Relaxed surfaces of Hg3CaPt6B2 (P6/mmm)

Miller indices refer to the conventional cell with roughly a = 5.5 Å, c = 7.8 Å. A slab's termination, or an adsorbate's site, needn't be the most stable one. Unless it was free, the lattice is the bulk crystal's, which may come from another functional.

A (0001) slab (8 B, 4 Ca, 12 Hg and 24 Pt atoms), relaxed in r2SCAN with the first 18 atoms held:
48
Lattice="5.5926 0 0 0 9.6867 0 0 0 30.2573" pbc="T T F"
Pt 2.796 0 12.755
Pt 1.398 2.422 12.755
Pt 4.194 2.422 12.755
Pt 0 4.843 12.755
Pt 1.398 7.265 12.755
Pt 4.194 7.265 12.755
Hg 0 0 15.129
Hg 2.796 1.614 15.129
Hg 0 3.229 15.129
Hg 2.796 4.843 15.129
Hg 0 6.458 15.129
Hg 2.796 8.072 15.129
Pt 2.796 0 17.503
Pt 1.398 2.422 17.503
Pt 4.194 2.422 17.503
Pt 0 4.843 17.503
Pt 1.398 7.265 17.503
Pt 4.194 7.265 17.503
Hg 2.796 1.531 7.48
Hg 2.796 8.156 7.48
Hg 2.796 4.843 8.431
Pt 0 4.843 9.787
Pt 2.796 0 9.908
Pt 1.408 2.472 9.856
Pt 4.185 2.472 9.856
Pt 1.408 7.215 9.856
Pt 4.185 7.215 9.856
Ca 0 0 11.202
B 2.796 1.623 11.295
B 0 3.254 11.251
B 0 6.433 11.251
B 2.796 8.064 11.295
Ca 2.796 4.843 11.514
Ca 0 0 18.744
B 2.796 1.59 19.006
B 0 3.221 18.962
B 0 6.466 18.962
B 2.796 8.097 19.006
Ca 2.796 4.843 19.055
Pt 0 4.843 20.349
Pt 1.389 2.372 20.401
Pt 4.204 2.372 20.401
Pt 1.389 7.315 20.401
Pt 4.204 7.315 20.401
Pt 2.796 0 20.47
Hg 0 0 21.826
Hg 0 3.313 22.777
Hg 0 6.374 22.777

A (20-21) slab (10 B, 5 Ca, 15 Hg and 30 Pt atoms), relaxed in r2SCAN with the first 24 atoms held:
60
Lattice="5.5926 0 0 2.7963 15.9886 0 0 0 26.1748" pbc="T T F"
Pt 5.593 3.531 11.022
Pt 4.194 11.525 11.022
Pt 6.991 11.525 11.022
Hg 2.796 14.032 10.972
B 5.593 9.913 11.356
Hg 2.796 5.794 11.741
B 5.593 1.674 12.126
Pt 1.398 0.062 12.46
Pt 4.194 0.062 12.46
Pt 5.593 8.056 12.46
Hg 5.593 13.543 12.51
Ca 2.796 9.424 12.895
Pt 1.398 2.798 13.33
Pt 4.194 2.798 13.33
Hg 5.593 5.304 13.28
Pt 5.593 10.792 13.33
B 2.796 1.185 13.664
Hg 2.796 13.054 14.049
B 5.593 8.935 14.434
Hg 2.796 4.815 14.818
Pt 1.398 7.322 14.768
Pt 4.194 7.322 14.768
Pt 5.593 15.317 14.768
Ca 5.593 0.696 15.203
Hg 5.619 15.001 7.718
B 2.801 2.976 7.812
Pt 1.413 1.467 7.945
Pt 4.19 1.47 7.943
Hg 2.823 14.842 7.867
Pt 2.787 9.619 7.963
Ca 5.585 11.036 8.382
Hg 2.799 6.726 8.591
Pt 1.423 4.231 8.692
Pt 4.177 4.233 8.692
Pt 2.782 12.293 8.728
B 5.597 2.646 9.011
B 2.797 10.42 9.808
Hg 5.596 6.294 10.043
Pt 5.594 0.769 10.205
Pt 4.2 8.756 10.179
Pt 6.985 8.754 10.183
Ca 2.797 2.152 10.617
Pt 2.796 2.085 15.591
Pt 4.209 10.071 15.613
Pt 6.976 10.07 15.616
Hg 5.587 12.562 15.708
B 2.797 8.431 16.02
B 2.793 0.213 16.776
Pt 2.803 6.562 17.06
Pt 4.174 14.613 17.104
Pt 7.006 14.612 17.104
Hg 2.794 12.148 17.268
Ca 5.598 7.343 17.428
Pt 1.387 1.379 17.862
Pt 4.198 1.377 17.864
Hg 2.781 4.006 17.922
Pt 2.8 9.351 17.859
B 2.793 15.863 17.993
Hg 5.578 3.821 18.091
Hg 5.594 10.216 18.531

A (21-32) slab (14 B, 7 Ca, 21 Hg and 42 Pt atoms), relaxed in r2SCAN with the first 30 atoms held:
84
Lattice="9.451 0 0 -2.8322 13.2337 0 0 0 26.1634" pbc="T T F"
Pt 7.705 2.646 11.228
Pt 1.564 9.263 11.228
Hg 6.619 6.143 11.432
Ca 5.203 12.76 11.432
Pt 2.223 3.024 11.635
Pt 5.533 9.641 11.635
B 0.239 2.244 11.982
Hg -1.177 8.861 11.982
Pt 0.736 6.722 12.053
Pt 1.396 0.484 12.46
B 1.893 4.962 12.532
Hg 0.477 11.579 12.532
Pt -0.091 4.182 12.878
Pt 3.218 10.798 12.878
Hg 4.964 1.062 13.082
Ca 3.548 7.679 13.082
Pt 3.878 4.56 13.285
Pt -2.264 11.177 13.285
Hg 6.619 3.78 13.632
B 5.203 10.397 13.632
Pt 8.532 1.641 13.703
Pt 6.36 8.636 14.11
Hg -1.177 6.498 14.182
B -2.594 13.114 14.182
Pt 1.564 5.717 14.528
Pt 4.873 12.334 14.528
Ca 1.893 2.598 14.732
Hg 0.477 9.215 14.732
Pt 5.533 6.096 14.935
Pt -0.609 12.713 14.935
Hg 1.88 4.182 7.047
Hg 2.514 1.272 7.079
Pt -0.067 2.37 7.683
B 0.089 6.713 7.932
Pt 1.455 12.713 8.132
Pt 7.685 6.189 8.319
Pt 2.041 6.558 8.344
Ca 1.789 9.774 8.266
Hg -1.378 11.958 8.33
Hg 4.912 5.717 8.494
Pt 5.518 13.11 8.497
B 3.505 12.403 8.662
Pt 6.956 3.733 8.814
Hg 6.729 8.799 9.071
Pt 4.638 10.652 9.146
B 8.003 1.916 9.152
Pt 6.072 1.12 9.525
Pt -0.118 7.885 9.605
Ca 0.198 4.547 9.849
Pt 3.886 8.094 9.919
Pt 0.626 1.426 10.05
B 1.929 7.347 10.345
Hg 3.338 0.753 10.394
Pt 2.386 11.787 10.453
Hg 4.911 3.412 10.741
Pt 3.075 5.579 10.82
B 3.571 10.032 10.869
B 3.525 5.327 15.295
Pt 4.021 9.779 15.343
Hg 2.185 11.946 15.422
Pt 4.71 3.572 15.71
Hg 6.59 1.371 15.77
B 5.167 8.012 15.819
Pt -0.149 0.699 16.114
Pt 3.21 7.264 16.244
Ca 6.898 10.811 16.314
Pt 3.856 1.005 16.639
Pt 7.214 7.473 16.558
B 1.925 0.209 17.011
Pt 2.458 4.707 17.017
Hg 0.367 6.56 17.093
Pt 0.14 11.626 17.35
B 3.591 2.955 17.501
Pt 1.578 2.248 17.666
Hg 2.184 9.641 17.669
Hg 8.474 3.4 17.833
Pt 5.055 8.801 17.82
Pt -0.589 9.169 17.845
Ca 5.307 5.585 17.898
Pt 5.641 2.645 18.031
B 7.007 8.646 18.231
Pt -2.288 12.988 18.48
Hg 7.414 0.853 19.085
Hg 5.216 11.176 19.116

A (0001) slab (4 B, 2 Ca, 6 Hg and 12 Pt atoms), relaxed in r2SCAN with the first 9 atoms held:
24
Lattice="5.5926 0 0 -2.7963 4.8433 0 0 0 27.8834" pbc="T T F"
Ca 0 0 11.319
B 2.796 1.614 11.319
B 0 3.229 11.319
Pt 2.796 0 12.755
Pt -1.398 2.422 12.755
Pt 1.398 2.422 12.755
Hg 0 0 15.129
Hg 2.796 1.614 15.129
Hg 0 3.229 15.129
Hg 2.796 1.614 7.337
Hg 0 3.229 7.337
Hg 0 0 8.065
Pt 2.796 0 9.858
Pt -1.398 2.422 9.858
Pt 1.398 2.422 9.858
Pt 2.796 0 17.466
Pt -1.398 2.422 17.466
Pt 1.398 2.422 17.466
Ca 0 0 19.033
B 2.796 1.614 18.986
B 0 3.229 18.986
Pt 2.796 0 20.381
Pt -1.398 2.422 20.381
Pt 1.398 2.422 20.381

A (10-12) slab (8 B, 4 Ca, 12 Hg and 24 Pt atoms), relaxed in r2SCAN with the first 18 atoms held:
48
Lattice="5.5926 0 0 0 12.3238 0 0 0 26.6279" pbc="T T F"
B 2.796 1.086 11.502
Hg 0 7.248 11.502
Pt 2.796 3.242 11.632
Pt 0 9.984 12.37
Hg 2.796 5.979 12.5
B 0 12.141 12.5
Pt 1.398 1.339 13.13
Pt 4.194 1.339 13.13
Hg 0 4.71 13.498
Ca 2.796 10.872 13.498
Pt 1.398 8.081 13.867
Pt 4.194 8.081 13.867
Hg 2.796 3.441 14.496
B 0 9.603 14.496
Pt 0 11.759 14.627
Pt 2.796 6.177 15.364
Hg 0 2.172 15.495
B 2.796 8.334 15.495
Hg 0 1.027 7.411
Ca 2.796 6.271 7.902
Pt 1.382 3.464 7.955
Pt 4.211 3.464 7.955
Hg 2.796 11.358 8.024
B 0 4.976 8.469
Pt 0 7.051 8.725
Hg 0 9.79 9.069
Pt 2.796 1.454 9.374
B 2.796 3.622 9.505
Pt 1.38 5.148 10.223
Pt 4.212 5.148 10.223
Ca 0 2.34 10.54
Hg 2.796 9.12 10.576
Pt 1.392 11.838 10.848
Pt 4.2 11.838 10.848
Pt 1.399 9.89 16.112
Pt 4.194 9.89 16.112
Ca 0 7.12 16.569
Pt 1.414 4.281 16.786
Pt 4.178 4.281 16.786
B 2.796 5.853 17.504
Pt 2.796 8.026 17.61
Hg 0 12.12 17.592
Hg 2.796 11.52 17.927
Pt 0 2.504 18.285
Hg 2.796 2.175 18.427
B 0 4.616 18.422
Pt 1.385 6.065 19.019
Pt 4.208 6.065 19.019

A (30-32) slab (14 B, 7 Ca, 21 Hg and 42 Pt atoms), relaxed in r2SCAN with the first 34 atoms held:
84
Lattice="5.5926 0 0 0 24.8239 0 0 0 25.9853" pbc="T T F"
Pt 0 20.748 11.043
Pt 2.796 9.2 11.409
Pt 1.398 3.884 11.786
Pt 4.194 3.884 11.786
B 0 2.247 11.969
Hg 2.796 6.385 11.969
Ca 0 10.522 11.969
Hg 2.796 14.659 11.969
B 0 18.797 11.969
Hg 2.796 22.934 11.969
Pt 1.398 17.16 12.152
Pt 4.194 17.16 12.152
Pt 2.796 11.844 12.53
Pt 0 0.296 12.896
Pt 1.398 19.803 13.273
Pt 4.194 19.803 13.273
Ca 2.796 1.617 13.456
Hg 0 5.755 13.456
B 2.796 9.892 13.456
Hg 0 14.029 13.456
B 2.796 18.167 13.456
Hg 0 22.304 13.456
Pt 1.398 8.255 13.639
Pt 4.194 8.255 13.639
Pt 0 2.939 14.016
Pt 2.796 16.215 14.382
Pt 1.398 10.899 14.759
Pt 4.194 10.899 14.759
B 0 0.987 14.942
Hg 2.796 5.125 14.942
B 0 9.262 14.942
Hg 2.796 13.399 14.942
Ca 0 17.537 14.942
Hg 2.796 21.674 14.942
Hg 0 1.364 7.747
Pt 1.419 19.005 7.891
Pt 4.173 19.005 7.891
B 2.796 20.518 7.908
Pt 2.796 2.191 8.498
Hg 0 7.742 8.78
Hg 2.796 24.217 8.761
Pt 1.428 21.755 8.867
Pt 4.165 21.755 8.867
Hg 2.796 7.497 8.97
Hg 2.796 16.702 8.979
B 0 20.092 8.977
Ca 0 4.125 9.123
Pt 1.396 10.149 9.227
Pt 4.197 10.149 9.227
B 0 11.655 9.275
Pt 2.796 4.867 9.574
Pt 0 18.011 9.976
Pt 1.385 12.806 10.273
Pt 4.207 12.806 10.273
Hg 0 15.239 10.293
B 2.796 2.911 10.421
B 2.796 11.185 10.448
Hg 0 23.626 10.41
Ca 2.796 19.526 10.588
Pt 1.389 1.247 10.686
Pt 4.204 1.247 10.686
Pt 1.4 24.179 15.072
Pt 4.193 24.179 15.072
Pt 2.796 18.876 15.456
Pt 0 7.237 15.844
Pt 1.378 2.026 16.225
Pt 4.214 2.026 16.225
Ca 2.796 8.485 16.319
B 2.796 0.36 16.395
Hg 0 12.781 16.488
B 2.796 16.885 16.466
Hg 0 4.635 16.629
Pt 1.377 15.267 16.62
Pt 4.216 15.267 16.62
Pt 0 9.811 16.88
Pt 2.796 23.187 17.275
B 0 16.432 17.615
Pt 1.39 17.95 17.645
Pt 4.203 17.95 17.645
Ca 0 24.364 17.762
Hg 2.796 20.573 17.925
Hg 2.796 3.712 18.103
Hg 0 20.371 18.107
Pt 2.796 0.84 18.36

A (30-31) slab (14 B, 7 Ca, 21 Hg and 42 Pt atoms), relaxed in r2SCAN with the first 32 atoms held:
84
Lattice="5.5926 0 0 2.7963 23.3635 0 0 0 26.3732" pbc="T T F"
Pt 4.194 16.727 11.161
Pt 6.991 16.727 11.161
Hg 2.796 6.449 11.458
Hg 5.593 14.237 11.458
Hg 2.796 22.025 11.458
Pt 4.194 19.535 11.756
Pt 6.991 19.535 11.756
Pt 5.593 8.771 11.951
B 5.593 2.388 12.248
Ca 2.796 10.176 12.248
B 5.593 17.964 12.248
Pt 5.593 11.58 12.546
Pt 1.398 0.816 12.74
Pt 4.194 0.816 12.74
Hg 5.593 6.114 13.038
Hg 2.796 13.902 13.038
Hg 5.593 21.69 13.038
Pt 1.398 3.625 13.335
Pt 4.194 3.625 13.335
Pt 5.593 16.225 13.53
B 2.796 2.053 13.828
B 5.593 9.841 13.828
Ca 2.796 17.629 13.828
Pt 5.593 19.033 14.125
Pt 1.398 8.269 14.32
Pt 4.194 8.269 14.32
Hg 2.796 5.78 14.617
Hg 5.593 13.568 14.617
Hg 2.796 21.355 14.617
Pt 1.398 11.078 14.915
Pt 4.194 11.078 14.915
Pt 2.796 0.314 15.109
B 2.796 3.209 7.831
Pt 1.416 1.729 8.131
Pt 4.176 1.729 8.131
Hg 5.591 16.186 8.292
Hg 4.206 22.344 8.392
Hg 6.976 22.345 8.395
Hg 2.794 7.036 8.489
Pt 1.416 4.554 8.58
Pt 4.177 4.554 8.579
Pt 2.793 17.262 8.858
B 5.593 3.003 9.052
Ca 5.591 19.156 9.116
B 2.796 10.783 9.39
Pt 2.795 20.165 9.417
Pt 1.412 9.278 9.586
Pt 4.18 9.278 9.586
Hg 5.591 6.785 9.725
Hg 2.797 14.52 9.775
Pt 4.178 12.082 10.178
Pt 7.008 12.082 10.181
Pt 5.593 1.262 10.427
B 5.592 10.525 10.621
B 2.796 18.362 10.582
Ca 2.796 2.689 10.696
Pt 5.593 4.117 10.957
Ca 5.592 1.758 15.376
B 2.796 9.438 15.444
B 5.597 17.313 15.419
Pt 2.796 3.174 15.645
Pt 4.204 15.73 15.855
Pt 6.986 15.725 15.871
Pt 4.193 18.621 16.432
Pt 7.002 18.62 16.431
Hg 5.597 21.067 16.353
Hg 2.755 13.079 16.536
Pt 2.802 7.621 16.667
Ca 5.597 8.956 16.925
B 2.797 1.434 17.02
B 2.799 16.984 16.978
Pt 2.802 10.332 17.235
Pt 4.174 23.251 17.503
Pt 7.011 23.25 17.504
Hg 1.388 5.464 17.667
Hg 4.219 5.465 17.666
Pt 1.38 2.712 17.939
Pt 4.213 2.713 17.938
Hg 2.8 20.789 17.9
B 5.593 1.237 18.249
Hg 5.506 13.763 18.21
Pt 2.833 15.299 18.215
Ca 5.61 16.879 18.46
Pt 2.813 18 18.752

A (10-12) slab (8 B, 4 Ca, 12 Hg and 24 Pt atoms), relaxed in r2SCAN with the first 18 atoms held:
48
Lattice="5.5926 0 0 0 12.3238 0 0 0 26.2591" pbc="T T F"
Pt 1.398 1.339 11.264
Pt 4.194 1.339 11.264
Hg 0 4.71 11.632
Ca 2.796 10.872 11.632
Pt 1.398 8.081 12.001
Pt 4.194 8.081 12.001
Hg 2.796 3.441 12.631
B 0 9.603 12.631
Pt 0 11.759 12.761
Pt 2.796 6.177 13.498
Hg 0 2.172 13.629
B 2.796 8.334 13.629
Pt 1.398 9.856 14.258
Pt 4.194 9.856 14.258
Hg 2.796 0.903 14.627
Ca 0 7.065 14.627
Pt 1.398 4.274 14.995
Pt 4.194 4.274 14.995
Hg 0 0.212 6.566
Pt 2.796 1.677 7.594
B 2.796 3.71 7.81
Pt 1.345 5.039 8.446
Pt 4.248 5.039 8.446
Ca 0 2.453 8.747
Hg 2.796 9.338 8.747
Pt 1.408 11.846 9.01
Pt 4.185 11.846 9.01
Hg 0 7.427 9.193
B 2.796 1.075 9.593
Pt 2.796 3.261 9.922
Pt 0 9.919 10.479
Hg 2.796 6.128 10.57
B 0 12.113 10.612
B 2.796 5.824 15.647
Hg 0 11.809 15.689
Pt 2.796 8.018 15.78
Pt 0 2.352 16.337
B 0 4.537 16.666
Hg 2.796 10.51 17.066
Pt 1.389 6.091 17.249
Pt 4.204 6.091 17.249
Ca 2.796 3.16 17.512
Hg 0 8.598 17.512
Pt 1.452 0.574 17.813
Pt 4.141 0.574 17.813
B 0 1.903 18.449
Pt 0 3.936 18.665
Hg 2.796 5.401 19.693

A (20-23) slab (12 B, 6 Ca, 18 Hg and 36 Pt atoms), relaxed in r2SCAN with the first 26 atoms held:
72
Lattice="5.5926 0 0 2.7963 21.0546 0 0 0 25.2433" pbc="T T F"
Ca 2.796 11.613 10.723
Hg 2.796 16.598 11.015
B 5.593 0.529 11.307
Pt 1.398 8.903 11.485
Pt 4.194 8.903 11.485
Pt 2.796 19.43 11.485
Hg 5.593 5.514 11.599
Pt 1.398 2.124 11.714
Pt 4.194 2.124 11.714
Pt 5.593 12.652 11.714
B 5.593 10.499 11.891
Hg 5.593 15.484 12.184
Ca 5.593 20.469 12.476
Hg 2.796 4.4 12.768
B 2.796 9.385 13.06
Pt 2.796 7.232 13.238
Pt 4.194 17.759 13.238
Pt 6.991 17.759 13.238
Hg 2.796 14.37 13.352
Pt 5.593 0.453 13.466
Pt 4.194 10.981 13.466
Pt 6.991 10.981 13.466
B 2.796 19.355 13.644
Hg 5.593 3.285 13.936
Ca 5.593 8.27 14.228
Hg 5.593 13.256 14.52
B 2.793 3.987 7.965
Hg 2.792 9.714 8.047
Pt 2.794 1.954 8.053
Pt 4.17 12.225 8.101
Pt 7.013 12.226 8.101
Hg 5.591 16.222 8.13
Hg 5.593 19.201 8.208
Pt 2.794 15.902 8.288
Pt 1.332 5.373 8.404
Pt 4.254 5.374 8.399
B 2.796 13.797 8.435
Hg 2.797 18.674 8.602
Hg 5.588 7.842 8.786
Ca 5.591 2.793 8.979
B 5.591 12.709 9.562
Pt 1.402 0.043 9.728
Pt 4.189 0.043 9.729
Pt 5.593 10.475 9.719
Pt 4.213 14.333 9.996
Pt 6.971 14.332 9.997
B 2.796 1.653 10.116
Pt 2.796 3.854 10.124
Hg 2.797 6.788 10.315
B 5.593 18.287 14.815
Pt 1.379 5.551 14.902
Pt 4.202 5.551 14.907
Pt 5.593 16.1 14.855
Hg 2.851 1.634 15.055
Pt 4.187 19.892 15.239
Pt 6.999 19.891 15.239
Pt 2.794 9.392 15.253
B 2.793 7.174 15.384
Ca 2.798 17.122 15.994
Hg 2.798 12.069 16.097
Pt 4.132 14.53 16.543
Pt 7.056 14.532 16.541
Hg 5.649 1.177 16.629
B 5.588 6.006 16.595
Pt 5.577 3.911 16.661
Pt 1.38 7.577 16.894
Pt 4.206 7.58 16.894
Hg 5.595 10.114 16.892
Pt 5.595 17.951 16.91
B 5.593 15.907 17.011
Ca 2.783 4.827 17.376
Hg 5.606 20.658 17.747

A (21-33) slab (14 B, 7 Ca, 21 Hg and 42 Pt atoms), relaxed in r2SCAN with the first 30 atoms held:
84
Lattice="9.451 0 0 -1.6547 14.7038 0 0 0 25.4151" pbc="T T F"
Hg 2.832 14.145 10.824
B 7.558 12.55 11.072
Pt 5.573 13.39 11.223
Hg 2.832 10.954 11.319
Pt 0.091 8.519 11.416
B 7.558 9.359 11.567
Hg 2.832 7.764 11.814
Pt 6.401 1.252 11.965
Pt 5.573 8.604 11.965
Ca 7.558 6.168 12.062
Pt 0.091 3.733 12.159
Pt -0.736 11.085 12.159
Hg 2.832 4.573 12.309
B 7.558 2.978 12.557
Pt 5.573 3.818 12.708
Hg 2.832 1.382 12.804
Pt 7.887 13.651 12.901
B 5.903 14.491 13.052
Hg 1.177 12.895 13.299
Pt 4.746 6.384 13.45
Ca 5.903 11.3 13.547
Pt 3.918 13.736 13.45
Pt 8.715 1.513 13.644
Pt 7.887 8.864 13.644
Hg 1.177 9.705 13.794
B 5.903 8.109 14.042
Pt 3.918 8.95 14.193
Hg 1.177 6.514 14.289
Pt 7.887 4.078 14.386
B 5.903 4.919 14.537
Hg 7.263 0.044 7.288
Hg 6.255 2.777 7.593
Pt 0.391 0.656 7.719
Ca 1.599 5.525 7.923
Pt 3.493 3.237 7.957
B 1.55 2.373 8.112
Pt 8.995 3.198 8.283
Hg 5.269 5.494 8.419
Pt 2.624 10.432 8.482
Hg 4.549 12.32 8.628
Pt 1.681 12.847 8.63
B -0.157 13.792 8.572
Pt 7.297 13.061 8.999
Pt 8.033 5.734 9.067
Hg 4.547 8.557 9.086
Ca -0.258 10.593 9.08
Pt 2.654 0.826 9.173
Pt 1.675 8.182 9.249
B -0.246 7.42 9.53
Pt 7.234 8.219 9.765
Pt 1.774 3.411 10.015
B -0.243 4.248 10.085
Hg 4.519 2.568 10.403
Pt 6.399 10.816 10.439
Pt 7.205 3.467 10.476
Ca 9.25 1.05 10.583
Pt 0.911 5.966 10.741
Pt 0.079 13.32 10.716
Hg 1.121 3.211 14.85
Pt 3.921 4.14 14.852
Pt 3.104 11.502 14.904
Ca 5.871 1.715 15.012
Pt 6.238 14.011 15.115
Pt 7.052 6.666 15.172
Hg 1.161 0.015 15.264
B 4.231 13.224 15.534
Pt 2.259 14.073 15.624
Pt 6.206 9.219 15.871
B 4.245 10.033 16.056
Pt 2.307 9.272 16.312
Hg -0.328 8.433 16.417
Ca 4.125 6.895 16.454
Pt 5.39 11.75 16.51
Pt 3.297 2.066 16.569
Pt 6.144 4.462 16.639
Pt 2.266 4.62 16.93
Hg -0.42 5.238 16.913
B 4.216 3.877 16.965
Hg 8.028 11.172 17.108
Pt 4.508 14.397 17.304
B 4.258 0.426 17.419
Pt 0.631 14.59 17.729
Hg 7.33 14.19 17.903
Hg 6.701 2.245 18.121

A (10-13) slab (10 B, 5 Ca, 15 Hg and 30 Pt atoms), relaxed in r2SCAN with the first 21 atoms held:
60
Lattice="5.5926 0 0 2.7963 16.4063 0 0 0 26.0375" pbc="T T F"
Ca 5.593 13.886 11.03
Pt 1.398 0.291 11.177
Pt 4.194 0.291 11.177
Hg 2.796 4.968 11.405
B 2.796 12.456 11.78
Pt 5.593 8.93 12.008
Hg 5.593 3.538 12.155
Pt 2.796 14.552 12.302
B 5.593 11.026 12.53
Hg 2.796 2.108 12.905
Pt 1.398 6.785 13.133
Pt 4.194 6.785 13.133
Ca 2.796 9.596 13.28
Pt 4.194 12.408 13.426
Pt 6.991 12.408 13.426
Hg 5.593 0.678 13.654
B 5.593 8.167 14.029
Pt 2.796 4.64 14.257
Hg 5.593 15.655 14.404
Pt 5.593 10.263 14.551
B 2.796 6.737 14.779
Pt 2.797 1.196 7.697
Hg 2.797 7.012 7.966
Hg 5.59 12.759 7.992
Pt 5.593 6.664 8.073
B 2.798 3.179 8.176
Hg 2.795 10.493 8.427
Pt 4.207 15.265 8.616
Pt 6.979 15.265 8.615
Ca 5.593 1.78 8.772
Pt 1.387 4.498 8.869
Pt 4.209 4.498 8.87
Hg 5.591 9.189 9.049
B 2.797 0.251 9.524
Pt 2.796 13.165 9.727
Pt 2.797 2.464 10.191
B 2.796 15.297 10.208
Hg 5.593 6.396 10.707
Pt 4.211 11.058 10.872
Pt 6.974 11.058 10.872
Hg 2.797 14.083 15.117
Pt 1.41 2.536 15.355
Pt 4.184 2.536 15.355
Ca 5.593 5.278 15.389
Pt 1.395 8.156 15.683
Pt 4.199 8.156 15.683
Hg 5.593 12.479 16.216
B 2.796 3.919 16.301
Hg 2.798 10.588 16.374
Pt 5.593 0.599 16.652
Pt 2.797 6.071 16.795
B 5.594 2.61 17.089
Pt 4.316 14.773 17.266
Pt 6.87 14.774 17.266
Ca 2.797 1.135 17.739
Pt 1.357 3.97 17.893
Pt 4.237 3.969 17.892
Hg 5.596 6.998 18.007
B 2.797 15.608 18.153
Hg 2.804 5.742 19.64
